Relaxed structures from a DFT study of C2H6 adsorbed on Si-terminated ZrSi2(021) (axes c < a < b)

They can include metastable forms and reference structures, such as a clean host or a free molecule. Learned potentials proposed many of the starting structures, and made any amorphous part.

A slab (C2H6Si36Zr18), relaxed in rev-vdW-DF2 with the first 30 atoms held:
62
Lattice="9.9472 0 0 -3.7619 9.2084 0 0 0 27.5" pbc="T T F"
Si 2.498 0.55 6
Si 4.559 3.619 6
Si 6.621 6.689 6
Si 7.399 1.712 6.352
Si -0.487 4.781 6.352
Si 1.575 7.851 6.352
Zr 9.669 0.187 7.045
Zr 1.783 3.256 7.045
Zr 3.845 6.326 7.045
Zr 4.782 1.242 7.301
Zr 6.844 4.311 7.301
Zr -1.041 7.381 7.301
Si -0.833 2.787 7.993
Si 1.229 5.856 7.993
Si 3.291 8.926 7.993
Si 2.007 0.879 8.345
Si 4.068 3.949 8.345
Si 6.13 7.018 8.345
Si 5.917 2.707 9.291
Si -1.969 5.777 9.291
Si 0.093 8.846 9.291
Si 8.756 0.8 9.642
Si 0.871 3.869 9.642
Si 2.932 6.939 9.642
Zr 3.141 2.345 10.335
Zr 5.202 5.414 10.335
Zr -2.683 8.484 10.335
Zr 6.14 0.33 10.591
Zr 8.202 3.4 10.591
Zr 0.316 6.469 10.591
Si 0.515 1.882 11.279
Si 2.576 4.95 11.279
Si 4.638 8.02 11.279
Si 5.392 3.058 11.667
Si -2.492 6.128 11.665
Si -0.431 9.199 11.666
Si 7.221 1.831 12.595
Si -0.664 4.9 12.595
Si 1.399 7.969 12.593
Si 2.261 2.936 13.007
Si 4.321 6.008 12.999
Si -3.567 9.075 12.997
Zr 4.561 1.39 13.647
Zr 6.62 4.461 13.643
Zr -1.265 7.532 13.642
Zr -0.394 2.492 13.869
Zr 1.668 5.56 13.869
Zr 3.729 8.631 13.872
Si 1.806 1 14.523
Si 3.881 4.088 14.529
Si 5.939 7.148 14.526
Si 7.029 1.963 14.933
Si -0.859 5.033 14.934
Si 1.202 8.097 14.93
H 4.401 1.485 16.927
H -1.118 8.905 17.396
H 2.98 2.192 17.718
C 3.809 1.482 17.859
C 3.303 0.082 18.19
H 0.372 8.578 18.309
H 4.461 1.877 18.653
H 2.725 0.076 19.126

A slab (C2H6Si36Zr18), relaxed in rev-vdW-DF2 with the first 30 atoms held:
62
Lattice="9.9472 0 0 -3.7619 9.2084 0 0 0 27.5" pbc="T T F"
Si 2.498 0.55 6
Si 4.559 3.619 6
Si 6.621 6.689 6
Si 7.399 1.712 6.352
Si -0.487 4.781 6.352
Si 1.575 7.851 6.352
Zr 9.669 0.187 7.045
Zr 1.783 3.256 7.045
Zr 3.845 6.326 7.045
Zr 4.782 1.242 7.301
Zr 6.844 4.311 7.301
Zr -1.041 7.381 7.301
Si -0.833 2.787 7.993
Si 1.229 5.856 7.993
Si 3.291 8.926 7.993
Si 2.007 0.879 8.345
Si 4.068 3.949 8.345
Si 6.13 7.018 8.345
Si 5.917 2.707 9.291
Si -1.969 5.777 9.291
Si 0.093 8.846 9.291
Si 8.756 0.8 9.642
Si 0.871 3.869 9.642
Si 2.932 6.939 9.642
Zr 3.141 2.345 10.335
Zr 5.202 5.414 10.335
Zr -2.683 8.484 10.335
Zr 6.14 0.33 10.591
Zr 8.202 3.4 10.591
Zr 0.316 6.469 10.591
Si 0.514 1.881 11.279
Si 2.576 4.951 11.279
Si 4.639 8.021 11.279
Si 5.394 3.058 11.665
Si -2.493 6.13 11.667
Si -0.432 9.198 11.666
Si 7.222 1.831 12.595
Si -0.664 4.901 12.595
Si 1.397 7.97 12.595
Si 2.258 2.941 12.996
Si 4.317 6.005 12.996
Si -3.563 9.075 13.009
Zr 4.558 1.392 13.643
Zr 6.62 4.462 13.642
Zr -1.264 7.53 13.646
Zr -0.394 2.493 13.868
Zr 1.667 5.562 13.872
Zr 3.729 8.63 13.869
Si 1.823 1.022 14.522
Si 3.876 4.078 14.526
Si 5.928 7.135 14.522
Si 7.027 1.961 14.934
Si -0.86 5.03 14.934
Si 1.203 8.102 14.934
H -1.815 7.562 17.006
H 0.107 0.102 17.221
H -1.177 9.059 17.711
C -1.879 8.229 17.883
C -3.304 8.733 18.091
H 5.939 7.9 18.239
H -1.518 7.659 18.752
H 0.391 0.18 18.972

A slab (C2H6Si36Zr18), relaxed in rev-vdW-DF2 with the first 30 atoms held:
62
Lattice="9.9472 0 0 -3.7619 9.2084 0 0 0 27.5" pbc="T T F"
Si 2.498 0.55 6
Si 4.559 3.619 6
Si 6.621 6.689 6
Si 7.399 1.712 6.352
Si -0.487 4.781 6.352
Si 1.575 7.851 6.352
Zr 9.669 0.187 7.045
Zr 1.783 3.256 7.045
Zr 3.845 6.326 7.045
Zr 4.782 1.242 7.301
Zr 6.844 4.311 7.301
Zr -1.041 7.381 7.301
Si -0.833 2.787 7.993
Si 1.229 5.856 7.993
Si 3.291 8.926 7.993
Si 2.007 0.879 8.345
Si 4.068 3.949 8.345
Si 6.13 7.018 8.345
Si 5.917 2.707 9.291
Si -1.969 5.777 9.291
Si 0.093 8.846 9.291
Si 8.756 0.8 9.642
Si 0.871 3.869 9.642
Si 2.932 6.939 9.642
Zr 3.141 2.345 10.335
Zr 5.202 5.414 10.335
Zr -2.683 8.484 10.335
Zr 6.14 0.33 10.591
Zr 8.202 3.4 10.591
Zr 0.316 6.469 10.591
Si 0.515 1.881 11.279
Si 2.577 4.952 11.279
Si 4.638 8.02 11.28
Si 5.393 3.06 11.666
Si -2.493 6.128 11.667
Si -0.43 9.197 11.665
Si 7.224 1.829 12.591
Si -0.663 4.9 12.595
Si 1.398 7.969 12.595
Si 2.258 2.937 12.998
Si 4.323 6.004 13.007
Si -3.564 9.076 13.001
Zr 4.56 1.393 13.642
Zr 6.623 4.458 13.647
Zr -1.264 7.53 13.643
Zr -0.394 2.492 13.871
Zr 1.669 5.561 13.869
Zr 3.73 8.629 13.869
Si 1.816 1.008 14.527
Si 3.87 4.069 14.526
Si 5.942 7.154 14.53
Si 7.028 1.956 14.927
Si -0.856 5.032 14.933
Si 1.203 8.102 14.934
H 6.477 4.463 16.943
H 4.774 2.62 17.396
H 5.08 5.104 17.826
C 5.926 4.405 17.898
H 6.305 2.28 18.233
C 5.458 2.981 18.181
H 6.603 4.773 18.682
H 4.919 2.92 19.138

A slab (C2H6Si36Zr18), relaxed in rev-vdW-DF2 with the first 30 atoms held:
62
Lattice="9.9472 0 0 -3.7619 9.2084 0 0 0 27.5" pbc="T T F"
Si 2.498 0.55 6
Si 4.559 3.619 6
Si 6.621 6.689 6
Si 7.399 1.712 6.352
Si -0.487 4.781 6.352
Si 1.575 7.851 6.352
Zr 9.669 0.187 7.045
Zr 1.783 3.256 7.045
Zr 3.845 6.326 7.045
Zr 4.782 1.242 7.301
Zr 6.844 4.311 7.301
Zr -1.041 7.381 7.301
Si -0.833 2.787 7.993
Si 1.229 5.856 7.993
Si 3.291 8.926 7.993
Si 2.007 0.879 8.345
Si 4.068 3.949 8.345
Si 6.13 7.018 8.345
Si 5.917 2.707 9.291
Si -1.969 5.777 9.291
Si 0.093 8.846 9.291
Si 8.756 0.8 9.642
Si 0.871 3.869 9.642
Si 2.932 6.939 9.642
Zr 3.141 2.345 10.335
Zr 5.202 5.414 10.335
Zr -2.683 8.484 10.335
Zr 6.14 0.33 10.591
Zr 8.202 3.4 10.591
Zr 0.316 6.469 10.591
Si 0.515 1.882 11.279
Si 2.576 4.95 11.279
Si 4.638 8.02 11.279
Si 5.392 3.059 11.667
Si -2.492 6.128 11.665
Si -0.431 9.199 11.666
Si 7.221 1.831 12.595
Si -0.664 4.9 12.595
Si 1.399 7.969 12.593
Si 2.261 2.937 13.007
Si 4.321 6.007 13
Si -3.568 9.075 12.996
Zr 4.56 1.39 13.647
Zr 6.62 4.461 13.643
Zr -1.265 7.532 13.642
Zr -0.394 2.492 13.869
Zr 1.668 5.561 13.869
Zr 3.729 8.631 13.872
Si 1.805 1 14.521
Si 3.88 4.087 14.529
Si 5.939 7.148 14.526
Si 7.028 1.963 14.933
Si -0.859 5.033 14.934
Si 1.202 8.097 14.93
H 4.35 1.455 16.946
H -1.181 8.874 17.365
H 2.913 2.159 17.71
C 3.738 1.447 17.865
C 3.222 0.046 18.176
H 0.287 8.54 18.309
H 4.371 1.836 18.676
H 2.623 0.035 19.099

A slab (C2H6Si36Zr18), relaxed in rev-vdW-DF2 with the first 30 atoms held:
62
Lattice="9.9472 0 0 -3.7619 9.2084 0 0 0 27.5" pbc="T T F"
Si 2.498 0.55 6
Si 4.559 3.619 6
Si 6.621 6.689 6
Si 7.399 1.712 6.352
Si -0.487 4.781 6.352
Si 1.575 7.851 6.352
Zr 9.669 0.187 7.045
Zr 1.783 3.256 7.045
Zr 3.845 6.326 7.045
Zr 4.782 1.242 7.301
Zr 6.844 4.311 7.301
Zr -1.041 7.381 7.301
Si -0.833 2.787 7.993
Si 1.229 5.856 7.993
Si 3.291 8.926 7.993
Si 2.007 0.879 8.345
Si 4.068 3.949 8.345
Si 6.13 7.018 8.345
Si 5.917 2.707 9.291
Si -1.969 5.777 9.291
Si 0.093 8.846 9.291
Si 8.756 0.8 9.642
Si 0.871 3.869 9.642
Si 2.932 6.939 9.642
Zr 3.141 2.345 10.335
Zr 5.202 5.414 10.335
Zr -2.683 8.484 10.335
Zr 6.14 0.33 10.591
Zr 8.202 3.4 10.591
Zr 0.316 6.469 10.591
Si 0.514 1.881 11.279
Si 2.576 4.951 11.279
Si 4.639 8.021 11.279
Si 5.393 3.059 11.665
Si -2.492 6.129 11.666
Si -0.431 9.197 11.667
Si 7.222 1.831 12.595
Si -0.663 4.899 12.592
Si 1.398 7.97 12.594
Si 2.26 2.938 13.001
Si 4.319 6.006 12.998
Si -3.563 9.076 13.004
Zr 4.559 1.391 13.643
Zr 6.622 4.463 13.643
Zr -1.264 7.53 13.646
Zr -0.394 2.491 13.869
Zr 1.668 5.562 13.871
Zr 3.73 8.631 13.869
Si 1.817 1.015 14.528
Si 3.877 4.079 14.528
Si 5.932 7.142 14.523
Si 7.026 1.963 14.934
Si -0.858 5.029 14.929
Si 1.204 8.101 14.933
H -1.749 7.817 16.879
H 7.181 5.556 17.478
C -1.665 7.395 17.896
H -0.675 6.919 17.973
H 6.169 6.882 18.08
C 7.156 6.406 18.179
H -1.685 8.244 18.595
H 7.23 5.996 19.197
